Relaxed point defects in Gd3Y5O12 (P1)

Each is one defect in a periodic cell, named by the atoms that it adds and removes. Nearby atoms may have rearranged, and its site needn't be the most stable one. Unless it was free, the lattice is the bulk crystal's, which may come from another functional.

One interstitial Ne atom (Gd12NeO48Y20, net moment 28 μB), relaxed in r2SCAN with the lattice free:
81
Lattice="6.168 8.7388 0.002 -6.1583 4.373 7.5701 -6.1405 4.3796 22.7119" pbc="T T T"
Gd 0.412 2.989 1.895
Gd 0.417 6.278 3.299
O 2.769 6.473 3.301
O -0.862 1.886 3.481
Y 3.093 10.911 3.794
O 1.033 4.128 3.88
O 0.767 7.304 5.306
O 2.772 9.454 5.5
O -2.191 3.381 5.597
Gd 0.409 9.548 5.673
O -2.052 6.2 7.105
O 1.046 11.1 7.239
Y -2.851 2.037 7.317
Y 0.215 6.417 7.334
O -0.483 8.577 7.641
O 2.642 9.424 9.048
O -2.293 3.374 9.057
O -3.51 7.791 9.063
Y -2.641 5.644 9.188
Gd 0.405 9.972 9.226
O -4.898 5.196 9.283
O -0.331 5.519 9.379
O -0.867 11.897 9.403
O -0.588 8.665 10.802
Ne -3.477 4.237 11.102
Y -2.853 8.606 11.107
Y 0.141 12.972 11.128
O 1.244 10.913 11.201
O -2.294 6.433 11.353
Gd 0.023 9.824 12.78
O -4.931 5.334 12.873
O -0.855 12.035 12.938
Y -6.148 7.219 13.016
Y -3.068 11.594 12.999
O -2.216 9.43 13.137
Gd -2.65 5.202 13.292
O -5.307 8.611 14.587
Y -5.751 4.096 14.654
O 1.036 10.569 14.689
O -2.021 6.746 14.825
O -6.746 6.088 14.986
Gd -3.066 8.749 15.145
O -3.678 11.025 15.122
O -3.551 4.221 15.22
Y -6.16 7.658 16.531
O -0.423 12.159 16.643
O -1.782 9.54 16.899
O -3.939 7.529 16.973
Gd -2.651 11.722 17.04
O -6.473 6.459 18.432
Gd -2.634 14.968 18.436
O -3.924 10.636 18.623
Y -5.924 4.229 18.672
Y -2.882 8.608 18.698
Y -6.145 10.927 18.935
O -2.024 12.855 19.025
O -1.823 9.693 20.414
O -8.448 7.277 20.47
O -3.927 7.667 20.513
Y -6.147 7.224 20.574
Y -3.059 11.584 20.587
O -5.287 5.061 20.699
O -6.469 9.465 20.66
O -5.254 12.123 20.745
O -2.219 12.979 22.156
Y -5.913 10.784 22.47
Y -2.853 15.156 22.48
O -3.652 10.465 22.558
Gd -6.139 4.381 22.705
O -6.754 6.664 22.693
Y -3.062 12.035 24.11
O -6.598 9.445 24.187
O -5.377 12.125 24.248
Gd -8.827 9.986 24.377
Y -5.719 14.358 24.365
O -3.386 14.251 24.53
O -9.821 8.668 25.947
O -7.969 10.961 26.348
O -5.381 15.13 26.474
Gd -9.212 9.835 27.916
Y -8.816 12.843 29.789
